Relaxed crystal structures

In2GeS (I-42d), relaxed in r2SCAN:
{"group": "I-42d", "cell": {"a": 6.009, "c": 12.316}, "sites": [["In", "8d", 0.2419, 0.25, 0.125], ["Ge", "4a", 0, 0, 0], ["S", "4b", 0, 0, 0.5]]}

CuBS2 (I-42d), relaxed in r2SCAN:
{"group": "I-42d", "cell": {"a": 4.988, "c": 9.042}, "sites": [["Cu", "4a", 0, 0, 0], ["B", "4b", 0, 0, 0.5], ["S", "8d", 0.303, 0.25, 0.125]]}

CuGaS2 (I-42d), relaxed in r2SCAN:
{"group": "I-42d", "cell": {"a": 5.319, "c": 10.511}, "sites": [["Cu", "4a", 0, 0, 0], ["Ga", "4b", 0, 0, 0.5], ["S", "8d", 0.25, 0.25, 0.125]]}

AgInS2 (I-42d), relaxed in r2SCAN:
{"group": "I-42d", "cell": {"a": 5.897, "c": 11.328}, "sites": [["Ag", "4a", 0, 0, 0], ["In", "4b", 0, 0, 0.5], ["S", "8d", 0.2618, 0.25, 0.125]]}

AgAlS2 (I-42d), relaxed in r2SCAN:
{"group": "I-42d", "cell": {"a": 5.732, "c": 10.34}, "sites": [["Ag", "4a", 0, 0, 0], ["Al", "4b", 0, 0, 0.5], ["S", "8d", 0.2953, 0.25, 0.125]]}

CuHgS2 (I-42d), relaxed in r2SCAN:
{"group": "I-42d", "cell": {"a": 5.574, "c": 10.856}, "sites": [["Cu", "4a", 0, 0, 0], ["Hg", "4b", 0, 0, 0.5], ["S", "8d", 0.2036, 0.25, 0.125]]}

CuAlS2 (I-42d), relaxed in r2SCAN:
{"group": "I-42d", "cell": {"a": 5.295, "c": 10.475}, "sites": [["Cu", "4a", 0, 0, 0], ["Al", "4b", 0, 0, 0.5], ["S", "8d", 0.2569, 0.25, 0.125]]}

LiBS2 (I-42d), relaxed in r2SCAN:
{"group": "I-42d", "cell": {"a": 5.365, "c": 8.207}, "sites": [["Li", "4a", 0, 0, 0], ["B", "4b", 0, 0, 0.5], ["S", "8d", 0.3223, 0.25, 0.125]]}

NaAlS2 (I-42d), relaxed in r2SCAN:
{"group": "I-42d", "cell": {"a": 6.277, "c": 9.146}, "sites": [["Na", "4a", 0, 0, 0], ["Al", "4b", 0, 0, 0.5], ["S", "8d", 0.3169, 0.25, 0.125]]}
